Relaxed crystal structures

Cd2Ti3O8 (C2/m), relaxed in r2SCAN:
{"group": "C2/m", "cell": {"a": 10.965, "b": 6.047, "c": 5.06, "beta": 111.31}, "sites": [["Cd", "4i", 0.279, 0, 0.8384], ["Ti", "2a", 0, 0, 0], ["Ti", "4h", 0, 0.2664, 0.5], ["O", "4i", 0.1001, 0, 0.4085], ["O", "4i", 0.3963, 0, 0.5521], ["O", "8j", 0.1055, 0.2218, 0.8973]]}

Li4Ti11O24 (P1), relaxed in r2SCAN:
{"group": "P1", "cell": {"a": 4.974, "b": 8.834, "c": 9.554, "alpha": 89.92, "beta": 90.02, "gamma": 90.06}, "sites": [["Li", "1a", 0, 0, 0], ["Li", "1a", -0.0041, 0.3293, 0.9956], ["Li", "1a", 0.3617, 0.3401, 0.4927], ["Li", "1a", 0.4593, 0.1653, 0.1027], ["Ti", "1a", 0.3769, 0.6694, 0.8199], ["Ti", "1a", 0.4155, 0.0019, 0.8193], ["Ti", "1a", 0.4204, 0.3312, 0.8241], ["Ti", "1a", 0.4551, 0.4953, 0.097], ["Ti", "1a", 0.4797, 0.8378, 0.0982], ["Ti", "1a", 0.8892, 0.5019, 0.5949], ["Ti", "1a", 0.8847, 0.8338, 0.5906], ["Ti", "1a", 0.9153, 0.162, 0.5962], ["Ti", "1a", 0.9347, 0.3295, 0.3052], ["Ti", "1a", 0.9819, 0.0046, 0.3141], ["Ti", "1a", 0.9826, 0.6665, 0.3185], ["O", "1a", 0.0936, 0.6654, 0.6835], ["O", "1a", 0.1062, 0.9972, 0.6782], ["O", "1a", 0.1246, 0.8301, 0.4204], ["O", "1a", 0.1244, 0.4971, 0.4193], ["O", "1a", 0.1377, 0.173, 0.4183], ["O", "1a", 0.1261, 0.3347, 0.6666], ["O", "1a", 0.2115, 0.3497, 0.1708], ["O", "1a", 0.2301, 0.985, 0.1722], ["O", "1a", 0.2191, 0.1664, 0.9058], ["O", "1a", 0.2203, 0.4918, 0.9153], ["O", "1a", 0.2219, 0.8393, 0.915], ["O", "1a", 0.2493, 0.6673, 0.1806], ["O", "1a", 0.6031, 0.6657, 0.9901], ["O", "1a", 0.5935, 0.8291, 0.7266], ["O", "1a", 0.5991, 0.501, 0.7273], ["O", "1a", 0.6206, 0.1675, 0.731], ["O", "1a", 0.6326, 0.9886, 0.9825], ["O", "1a", 0.6298, 0.3431, 0.9868], ["O", "1a", 0.7294, 0.3316, 0.4923], ["O", "1a", 0.7362, 0.5008, 0.2335], ["O", "1a", 0.7553, 0.8329, 0.2307], ["O", "1a", 0.7352, 0.6645, 0.4926], ["O", "1a", 0.7424, 0.0026, 0.4933], ["O", "1a", 0.771, 0.1615, 0.2314]]}

KTi6O12 (I4/m), relaxed in r2SCAN:
{"group": "I4/m", "cell": {"a": 10.175, "c": 8.874}, "sites": [["K", "4e", 0, 0, 0.2178], ["Ti", "8h", 0.3485, 0.168, 0], ["Ti", "16i", 0.3491, 0.1657, 0.3338], ["O", "8h", 0.1559, 0.2043, 0], ["O", "16i", 0.1569, 0.2052, 0.3334], ["O", "8h", 0.5388, 0.1639, 0], ["O", "16i", 0.5391, 0.1674, 0.3328]]}

Ca2Ti3O8 (C2/m), relaxed in HSEsol:
{"group": "C2/m", "cell": {"a": 11.035, "b": 6.01, "c": 5.004, "beta": 110.45}, "sites": [["Ca", "4i", 0.2748, 0, 0.8382], ["Ti", "2a", 0, 0, 0], ["Ti", "4h", 0, 0.2659, 0.5], ["O", "4i", 0.0989, 0, 0.4052], ["O", "4i", 0.3968, 0, 0.5479], ["O", "8j", 0.1035, 0.2198, 0.8928]]}
